Relaxed structures: I-42d AgAlTe2(101) on F-43m ZnSe(110)

3 cells of AgAlTe2(101) on 6 of ZnSe(110), with [13-1] along [1-1-4]; the film is strained by +2.8% and +1.7% in the plane and −2.3% along its normal. The learned potential PET-MAD placed the film on the substrate, for up to three pairs of terminations. DFT then relaxed up to 6 Å on each side of the interface, with the rest of the substrate held and the rest of the film rigid, and the same atoms of each slab alone.

The interface (24 Ag, 24 Al, 60 Se, 48 Te and 60 Zn atoms), relaxed in r2SCAN+rVV10:
216
Lattice="3.9914 11.2894 0 -11.9743 0 0 0 0 56" pbc="T T F"
Se -7.986 4.357 7.582
Se -3.995 4.357 7.582
Se -0.003 4.357 7.582
Se -7.986 10.001 7.582
Se -3.995 10.001 7.582
Se -0.003 10.001 7.582
Zn -9.983 3.236 8.214
Zn -5.992 3.236 8.214
Zn -2 3.236 8.214
Zn -5.992 8.88 8.214
Zn -2 8.88 8.214
Zn 1.991 8.88 8.214
Zn -7.982 5.633 9.65
Zn -3.991 5.633 9.65
Zn 0.001 5.633 9.65
Zn -7.982 11.277 9.65
Zn -3.991 11.277 9.65
Zn 0.001 11.277 9.65
Se -9.979 1.408 9.752
Se -5.988 1.408 9.752
Se -1.996 1.408 9.752
Se -5.988 7.052 9.752
Se -1.996 7.052 9.752
Se 1.995 7.052 9.752
Se -7.982 4.252 11.707
Se -3.991 4.252 11.707
Se 0.001 4.252 11.707
Se -7.982 9.897 11.707
Se -3.991 9.897 11.707
Se 0.001 9.897 11.707
Zn -9.977 2.833 11.75
Zn -5.986 2.833 11.75
Zn -1.994 2.833 11.75
Zn -5.986 8.478 11.75
Zn -1.994 8.478 11.75
Zn 1.997 8.478 11.75
Zn -7.983 0 13.72
Zn -3.991 0 13.72
Zn 0 0 13.72
Se -9.979 1.411 13.72
Se -5.987 1.411 13.72
Se -1.996 1.411 13.72
Zn -7.983 5.645 13.72
Zn -3.991 5.645 13.72
Zn 0 5.645 13.72
Se -5.987 7.056 13.72
Se -1.996 7.056 13.72
Se 1.996 7.056 13.72
Zn -9.979 2.822 15.716
Zn -5.987 2.822 15.716
Zn -1.996 2.822 15.716
Se -7.983 4.234 15.716
Se -3.991 4.234 15.716
Se 0 4.234 15.716
Zn -5.987 8.467 15.716
Zn -1.996 8.467 15.716
Zn 1.996 8.467 15.716
Se -7.983 9.878 15.716
Se -3.991 9.878 15.716
Se 0 9.878 15.716
Zn -7.983 0 17.711
Zn -3.991 0 17.711
Zn 0 0 17.711
Se -9.979 1.411 17.711
Se -5.987 1.411 17.711
Se -1.996 1.411 17.711
Zn -7.983 5.645 17.711
Zn -3.991 5.645 17.711
Zn 0 5.645 17.711
Se -5.987 7.056 17.711
Se -1.996 7.056 17.711
Se 1.996 7.056 17.711
Zn -9.979 2.822 19.707
Zn -5.987 2.822 19.707
Zn -1.996 2.822 19.707
Se -7.983 4.234 19.707
Se -3.991 4.234 19.707
Se 0 4.234 19.707
Zn -5.987 8.467 19.707
Zn -1.996 8.467 19.707
Zn 1.996 8.467 19.707
Se -7.983 9.878 19.707
Se -3.991 9.878 19.707
Se 0 9.878 19.707
Zn -3.97 0.032 21.648
Zn -7.969 0.006 21.688
Se -9.974 1.407 21.701
Se -5.965 1.435 21.74
Se -1.981 1.43 21.681
Zn -7.964 5.614 21.726
Zn -4.032 5.647 21.734
Zn 0.003 5.666 21.658
Se -2.008 7.046 21.677
Se 2.015 7.033 21.679
Se -6.012 7.082 21.748
Zn -7.973 11.277 21.715
Zn -2.094 2.947 23.588
Se -0.008 4.203 23.619
Zn -1.946 8.495 23.641
Se 0.097 9.844 23.592
Zn -9.984 2.791 23.728
Se -7.958 4.154 23.709
Zn 2.082 8.378 23.717
Se -4.013 9.817 23.651
Se -7.998 9.875 23.73
Zn -5.921 2.803 23.82
Se -4.022 4.388 23.839
Zn -6.037 8.404 23.847
Zn -4.032 0.339 25.133
Zn -0.03 6.013 25.144
Zn -8.012 0.325 25.209
Zn -0.192 0.114 25.612
Se -2.095 1.654 25.612
Se -10.117 1.369 25.715
Zn -7.859 5.551 25.694
Se 2.095 6.919 25.659
Se -5.991 1.412 25.85
Zn -3.762 6.016 25.799
Se -1.797 7.413 25.751
Se -5.991 7.074 25.904
Ag -2.829 3.272 27.471
Te -7.979 3.643 27.89
Te 2.87 10.38 27.945
Ag 1.701 8.017 28.001
Ag -9.009 1.117 28.177
Te -3.425 5.731 28.516
Ag -5.785 7.421 28.583
Ag 0.414 10.601 29.171
Ag -10.328 3.445 29.279
Te -5.38 10.074 29.483
Te -4.267 2.066 29.603
Te 0.924 6.108 29.677
Al -6.592 3.36 30.063
Al -1.621 6.703 30.122
Al -7.866 10.667 30.175
Te -1.43 9.301 30.736
Te -0.054 1.949 30.788
Te -6.704 5.942 30.802
Al -2.511 2.785 31.423
Al -9.158 6.635 31.484
Al -3.705 10.434 31.5
Te -7.592 1.763 32.001
Te 3.028 9.207 32.073
Te -2.344 5.297 32.208
Ag -10.161 2.522 32.822
Ag -4.839 6.286 32.822
Ag 0.483 10.049 32.822
Te -3.31 1.463 33.539
Te -9.962 5.226 33.539
Te -4.64 8.989 33.539
Ag -5.932 2.157 34.256
Ag -0.61 5.92 34.256
Ag -7.262 9.683 34.256
Te -11.219 1.098 34.991
Te -5.897 4.861 34.991
Te -0.575 8.624 34.991
Al -1.726 1.806 35.608
Al -8.378 5.569 35.608
Al -3.056 9.333 35.608
Te -7.093 0.597 36.279
Te -1.771 4.36 36.279
Te -8.423 8.123 36.279
Al -9.489 1.5 36.94
Al -4.168 5.263 36.94
Al 1.154 9.026 36.94
Te -2.693 0.314 37.553
Te -9.345 4.077 37.553
Te -4.023 7.84 37.553
Ag -5.242 1.212 38.3
Ag 0.08 4.975 38.3
Ag -6.573 8.738 38.3
Te -10.366 0.152 39.017
Te -5.044 3.915 39.017
Te 0.278 7.679 39.017
Ag -1.014 0.846 39.733
Ag -7.666 4.609 39.733
Ag -2.344 8.373 39.733
Te -0.979 3.55 40.469
Te -7.631 7.313 40.469
Te -2.31 11.077 40.469
Al -8.782 0.496 41.086
Al -3.46 4.259 41.086
Al 1.862 8.022 41.086
Te -8.827 3.049 41.756
Te -3.505 6.812 41.756
Te 1.817 10.576 41.756
Al -4.571 0.19 42.417
Al 0.75 3.953 42.417
Al -5.902 7.716 42.417
Te -4.427 2.767 43.031
Te 0.895 6.53 43.031
Te -5.758 10.293 43.031
Ag -6.979 3.62 43.83
Ag -1.657 7.383 43.83
Ag 3.665 11.146 43.83
Te -0.11 2.58 44.475
Te -6.762 6.343 44.475
Te -1.44 10.106 44.475
Ag -2.749 3.105 45.264
Ag -9.401 6.869 45.264
Ag -4.079 10.632 45.264
Te -8.093 2.095 45.906
Te -2.771 5.858 45.906
Te 2.55 9.621 45.906
Al -10.562 2.974 46.593
Al -5.241 6.737 46.593
Al 0.081 10.5 46.593
Al -6.034 2.978 47.174
Al -0.713 6.741 47.174
Al -7.365 10.504 47.174
Te -3.809 1.705 47.457
Te 1.513 5.468 47.457
Te -5.139 9.231 47.457
Te 0.448 1.419 48.429
Te -6.204 5.182 48.429
Te -0.883 8.945 48.429

The strained slab of I-42d AgAlTe2(101) alone (24 Ag, 24 Al and 48 Te atoms), relaxed in r2SCAN+rVV10:
96
Lattice="3.9914 11.2894 0 -11.9743 0 0 0 0 34.56" pbc="T T F"
Te -7.944 3.141 6.947
Te -2.621 6.903 6.946
Te 2.701 10.666 6.946
Ag -8.786 0.771 7.676
Ag -3.464 4.533 7.676
Ag 1.859 8.296 7.674
Ag -10.231 3.233 8.438
Ag -4.909 6.995 8.437
Ag 0.413 10.757 8.437
Te -4.25 2.268 8.771
Te 1.072 6.033 8.771
Te -5.58 9.795 8.771
Al -6.753 3.125 9.232
Al -1.431 6.888 9.231
Al -8.083 10.651 9.231
Te -0.069 1.921 10.006
Te -6.721 5.684 10.007
Te -1.4 9.447 10.007
Al -2.476 2.843 10.653
Al -9.129 6.606 10.653
Al -3.807 10.369 10.653
Te -7.624 1.647 11.262
Te -2.303 5.41 11.262
Te 3.019 9.174 11.262
Ag -10.162 2.51 12.009
Ag -4.84 6.274 12.009
Ag 0.482 10.037 12.009
Te -3.312 1.451 12.726
Te -9.964 5.214 12.726
Te -4.642 8.977 12.726
Ag -5.934 2.145 13.443
Ag -0.612 5.908 13.443
Ag -7.264 9.671 13.443
Te -11.221 1.086 14.178
Te -5.899 4.849 14.178
Te -0.577 8.612 14.178
Al -1.727 1.794 14.795
Al -8.38 5.558 14.795
Al -3.058 9.321 14.795
Te -7.095 0.585 15.466
Te -1.773 4.348 15.466
Te -8.425 8.111 15.466
Al -9.491 1.488 16.127
Al -4.169 5.251 16.127
Al 1.153 9.014 16.127
Te -2.694 0.302 16.74
Te -9.347 4.065 16.74
Te -4.025 7.828 16.74
Ag -5.244 1.2 17.487
Ag 0.078 4.963 17.487
Ag -6.575 8.726 17.487
Te -10.368 0.14 18.203
Te -5.046 3.904 18.203
Te 0.276 7.667 18.203
Ag -1.015 0.834 18.92
Ag -7.668 4.598 18.92
Ag -2.346 8.361 18.92
Te -0.981 3.538 19.656
Te -7.633 7.301 19.656
Te -2.311 11.065 19.656
Al -8.783 0.484 20.273
Al -3.462 4.247 20.273
Al 1.86 8.01 20.273
Te -8.829 3.037 20.943
Te -3.507 6.801 20.943
Te 1.815 10.564 20.943
Al -4.573 0.178 21.604
Al 0.749 3.941 21.604
Al -5.904 7.704 21.604
Te -4.429 2.755 22.217
Te 0.893 6.518 22.217
Te -5.759 10.281 22.217
Ag -6.98 3.608 23.017
Ag -1.659 7.371 23.017
Ag 3.663 11.134 23.017
Te -0.112 2.568 23.662
Te -6.764 6.331 23.662
Te -1.442 10.094 23.662
Ag -2.751 3.094 24.451
Ag -9.403 6.857 24.451
Ag -4.081 10.62 24.451
Te -8.095 2.083 25.093
Te -2.773 5.846 25.093
Te 2.549 9.609 25.093
Al -10.564 2.962 25.78
Al -5.242 6.725 25.78
Al 0.08 10.488 25.78
Al -6.036 2.966 26.361
Al -0.714 6.729 26.361
Al -7.367 10.492 26.361
Te -3.81 1.693 26.644
Te 1.511 5.456 26.644
Te -5.141 9.22 26.644
Te 0.446 1.407 27.616
Te -6.206 5.17 27.616
Te -0.884 8.933 27.616

The interface (24 Ag, 24 Al, 60 Se, 48 Te and 60 Zn atoms), relaxed in r2SCAN+rVV10:
216
Lattice="3.9914 11.2894 0 -11.9743 0 0 0 0 56" pbc="T T F"
Se -7.986 4.357 7.615
Se -3.995 4.357 7.615
Se -0.003 4.357 7.615
Se -7.986 10.001 7.615
Se -3.995 10.001 7.615
Se -0.003 10.001 7.615
Zn -9.983 3.236 8.247
Zn -5.992 3.236 8.247
Zn -2 3.236 8.247
Zn -5.992 8.88 8.247
Zn -2 8.88 8.247
Zn 1.991 8.88 8.247
Zn -7.982 5.633 9.684
Zn -3.991 5.633 9.684
Zn 0.001 5.633 9.684
Zn -7.982 11.277 9.684
Zn -3.991 11.277 9.684
Zn 0.001 11.277 9.684
Se -9.979 1.408 9.785
Se -5.988 1.408 9.785
Se -1.996 1.408 9.785
Se -5.988 7.052 9.785
Se -1.996 7.052 9.785
Se 1.995 7.052 9.785
Se -7.982 4.252 11.74
Se -3.991 4.252 11.74
Se 0.001 4.252 11.74
Se -7.982 9.897 11.74
Se -3.991 9.897 11.74
Se 0.001 9.897 11.74
Zn -9.977 2.833 11.783
Zn -5.986 2.833 11.783
Zn -1.994 2.833 11.783
Zn -5.986 8.478 11.783
Zn -1.994 8.478 11.783
Zn 1.997 8.478 11.783
Zn -7.983 0 13.753
Zn -3.991 0 13.753
Zn 0 0 13.753
Se -9.979 1.411 13.753
Se -5.987 1.411 13.753
Se -1.996 1.411 13.753
Zn -7.983 5.645 13.753
Zn -3.991 5.645 13.753
Zn 0 5.645 13.753
Se -5.987 7.056 13.753
Se -1.996 7.056 13.753
Se 1.996 7.056 13.753
Zn -9.979 2.822 15.749
Zn -5.987 2.822 15.749
Zn -1.996 2.822 15.749
Se -7.983 4.234 15.749
Se -3.991 4.234 15.749
Se 0 4.234 15.749
Zn -5.987 8.467 15.749
Zn -1.996 8.467 15.749
Zn 1.996 8.467 15.749
Se -7.983 9.878 15.749
Se -3.991 9.878 15.749
Se 0 9.878 15.749
Zn -7.983 0 17.744
Zn -3.991 0 17.744
Zn 0 0 17.744
Se -9.979 1.411 17.744
Se -5.987 1.411 17.744
Se -1.996 1.411 17.744
Zn -7.983 5.645 17.744
Zn -3.991 5.645 17.744
Zn 0 5.645 17.744
Se -5.987 7.056 17.744
Se -1.996 7.056 17.744
Se 1.996 7.056 17.744
Zn -9.979 2.822 19.74
Zn -5.987 2.822 19.74
Zn -1.996 2.822 19.74
Se -7.983 4.234 19.74
Se -3.991 4.234 19.74
Se 0 4.234 19.74
Zn -5.987 8.467 19.74
Zn -1.996 8.467 19.74
Zn 1.996 8.467 19.74
Se -7.983 9.878 19.74
Se -3.991 9.878 19.74
Se 0 9.878 19.74
Zn 0 0.008 21.721
Se -9.99 1.429 21.693
Zn -7.925 5.639 21.701
Zn -0.003 5.665 21.72
Se -2.025 7.036 21.698
Se 2.039 7.03 21.709
Zn -4.026 11.288 21.724
Zn 0.018 11.284 21.733
Se -5.999 1.384 21.786
Se -1.989 1.429 21.753
Zn -4.01 5.602 21.756
Se -5.969 7.069 21.781
Zn -10.003 2.962 23.569
Se -7.879 4.181 23.689
Zn -2.087 8.404 23.703
Zn 2.072 8.457 23.68
Se 0.014 9.763 23.659
Se -4.062 9.857 23.712
Zn -1.933 2.84 23.77
Se -4.02 4.144 23.753
Se -0.008 4.368 23.775
Zn -6.03 8.471 23.794
Se -7.954 9.948 23.769
Zn -5.936 2.646 23.891
Zn -8.133 5.923 25.254
Zn -3.615 0.018 25.437
Zn -11.813 0.407 25.482
Zn -0.031 6.101 25.54
Se -9.901 1.826 25.625
Zn -4.367 11.284 25.64
Zn -3.972 5.549 25.725
Se -2.184 7.178 25.731
Se -5.973 0.842 25.803
Se -1.893 1.598 25.831
Se 2.057 7.303 25.785
Se -6.061 6.981 25.895
Te -6.081 10.446 27.646
Te -4.927 3.695 27.739
Al -5.144 1.084 28.091
Al -6.179 7.901 28.223
Te -0.229 6.392 28.37
Te 1.057 10.743 28.434
Te -9.291 3.322 28.864
Te -3.841 7.266 29.122
Al 1.181 8.291 29.463
Al -9.28 0.806 29.614
Al 0.472 4.331 29.625
Al -3.909 4.779 29.819
Te -8.215 7.603 29.923
Te -6.733 0.249 30.046
Te -1.735 3.355 30.475
Ag -1.636 0.517 30.723
Ag -8.195 4.96 30.879
Ag -2.72 8.913 31.062
Te -10.89 0.37 31.642
Te -5.626 4.226 31.72
Te -0.199 7.937 31.712
Ag -7.176 8.881 32.241
Ag -0.459 5.122 32.255
Ag -5.781 1.508 32.373
Te -3.22 0.632 33.107
Te -9.872 4.395 33.107
Te -4.551 8.158 33.107
Al -10.031 1.82 33.724
Al -4.709 5.583 33.724
Al 0.613 9.346 33.724
Te -7.639 0.926 34.395
Te -2.317 4.689 34.395
Te -8.969 8.452 34.395
Al -2.264 2.128 35.055
Al -8.916 5.891 35.055
Al -3.595 9.654 35.055
Te 0.214 1.405 35.669
Te -6.439 5.168 35.669
Te -1.117 8.932 35.669
Ag -6.442 2.465 36.416
Ag -1.12 6.228 36.416
Ag -7.772 9.992 36.416
Te -3.827 1.751 37.132
Te 1.495 5.514 37.132
Te -5.157 9.277 37.132
Ag -10.699 2.811 37.849
Ag -5.377 6.574 37.849
Ag -0.055 10.337 37.849
Te -8.138 1.942 38.584
Te -2.816 5.705 38.584
Te 2.506 9.468 38.584
Al -2.975 3.13 39.201
Al 2.347 6.893 39.201
Al -4.305 10.656 39.201
Te -0.583 2.236 39.872
Te -7.235 5.999 39.872
Te -1.913 9.762 39.872
Al -7.182 3.439 40.533
Al -1.86 7.202 40.533
Al 3.462 10.965 40.533
Te -4.704 2.716 41.146
Te 0.618 6.479 41.146
Te -6.035 10.242 41.146
Ag -4.707 0.013 41.893
Ag 0.614 3.776 41.893
Ag -6.038 7.539 41.893
Te -8.745 3.062 42.61
Te -3.423 6.825 42.61
Te 1.899 10.588 42.61
Ag -8.965 0.358 43.327
Ag -3.643 4.121 43.327
Ag 1.679 7.884 43.327
Te -1.096 3.264 44.065
Te -7.748 7.027 44.065
Te -2.426 10.79 44.065
Al -1.274 0.707 44.676
Al -7.926 4.47 44.676
Al -2.604 8.233 44.676
Te -5.522 3.545 45.329
Te -0.2 7.308 45.329
Te -6.852 11.071 45.329
Al -5.548 0.982 46.089
Al -0.226 4.745 46.089
Al -6.879 8.508 46.089
Te -3.049 0.111 46.549
Te -9.701 3.874 46.549
Te -4.379 7.637 46.549
Ag -9.007 1.084 46.885
Ag -3.685 4.847 46.885
Ag 1.637 8.61 46.885
Ag -2.221 2.389 47.596
Ag -8.873 6.153 47.596
Ag -3.552 9.916 47.596
Te -6.723 0.994 48.385
Te -1.401 4.757 48.385
Te -8.054 8.52 48.385

The strained slab of I-42d AgAlTe2(101) alone (24 Ag, 24 Al and 48 Te atoms), relaxed in r2SCAN+rVV10:
96
Lattice="3.9914 11.2894 0 -11.9743 0 0 0 0 34.56" pbc="T T F"
Te -4.997 3.033 6.949
Te 0.325 6.796 6.95
Te -6.328 10.561 6.948
Te -9.25 3.32 7.905
Te -3.928 7.083 7.905
Te 1.394 10.846 7.905
Al -4.821 0.831 8.201
Al 0.5 4.593 8.2
Al -6.152 8.358 8.201
Al -9.348 0.828 8.777
Al -4.026 4.591 8.777
Al 1.296 8.354 8.777
Te -1.56 3.716 9.469
Te -8.213 7.48 9.47
Te -2.891 11.243 9.47
Ag -1.543 0.957 10.098
Ag -8.195 4.72 10.098
Ag -2.873 8.483 10.098
Te -10.878 0.441 10.89
Te -5.556 4.204 10.89
Te -0.234 7.967 10.89
Ag -5.779 1.481 11.551
Ag -0.457 5.244 11.551
Ag -7.109 9.008 11.551
Te -3.22 0.632 12.333
Te -9.872 4.395 12.333
Te -4.551 8.158 12.333
Al -10.031 1.82 12.95
Al -4.709 5.583 12.95
Al 0.613 9.346 12.95
Te -7.639 0.926 13.621
Te -2.317 4.689 13.621
Te -8.969 8.452 13.621
Al -2.264 2.128 14.282
Al -8.916 5.891 14.282
Al -3.595 9.654 14.282
Te 0.214 1.405 14.895
Te -6.439 5.168 14.895
Te -1.117 8.932 14.895
Ag -6.442 2.465 15.642
Ag -1.12 6.228 15.642
Ag -7.772 9.992 15.642
Te -3.827 1.751 16.359
Te 1.495 5.514 16.359
Te -5.157 9.277 16.359
Ag -10.699 2.811 17.076
Ag -5.377 6.574 17.076
Ag -0.055 10.337 17.076
Te -8.138 1.942 17.811
Te -2.816 5.705 17.811
Te 2.506 9.468 17.811
Al -2.975 3.13 18.428
Al 2.347 6.893 18.428
Al -4.305 10.656 18.428
Te -0.583 2.236 19.099
Te -7.235 5.999 19.099
Te -1.913 9.762 19.099
Al -7.182 3.439 19.759
Al -1.86 7.202 19.759
Al 3.462 10.965 19.759
Te -4.704 2.716 20.373
Te 0.618 6.479 20.373
Te -6.035 10.242 20.373
Ag -4.707 0.013 21.12
Ag 0.614 3.776 21.12
Ag -6.038 7.539 21.12
Te -8.745 3.062 21.836
Te -3.423 6.825 21.836
Te 1.899 10.588 21.836
Ag -8.965 0.358 22.553
Ag -3.643 4.121 22.553
Ag 1.679 7.884 22.553
Te -1.096 3.264 23.291
Te -7.748 7.027 23.291
Te -2.426 10.79 23.291
Al -1.274 0.707 23.903
Al -7.926 4.47 23.903
Al -2.604 8.233 23.903
Te -5.522 3.545 24.555
Te -0.2 7.308 24.555
Te -6.852 11.071 24.555
Al -5.548 0.982 25.315
Al -0.226 4.745 25.315
Al -6.879 8.508 25.315
Te -3.049 0.111 25.775
Te -9.701 3.874 25.775
Te -4.379 7.637 25.775
Ag -9.007 1.084 26.112
Ag -3.685 4.847 26.112
Ag 1.637 8.61 26.112
Ag -2.221 2.389 26.823
Ag -8.873 6.153 26.823
Ag -3.552 9.916 26.823
Te -6.723 0.994 27.612
Te -1.401 4.757 27.612
Te -8.054 8.52 27.612
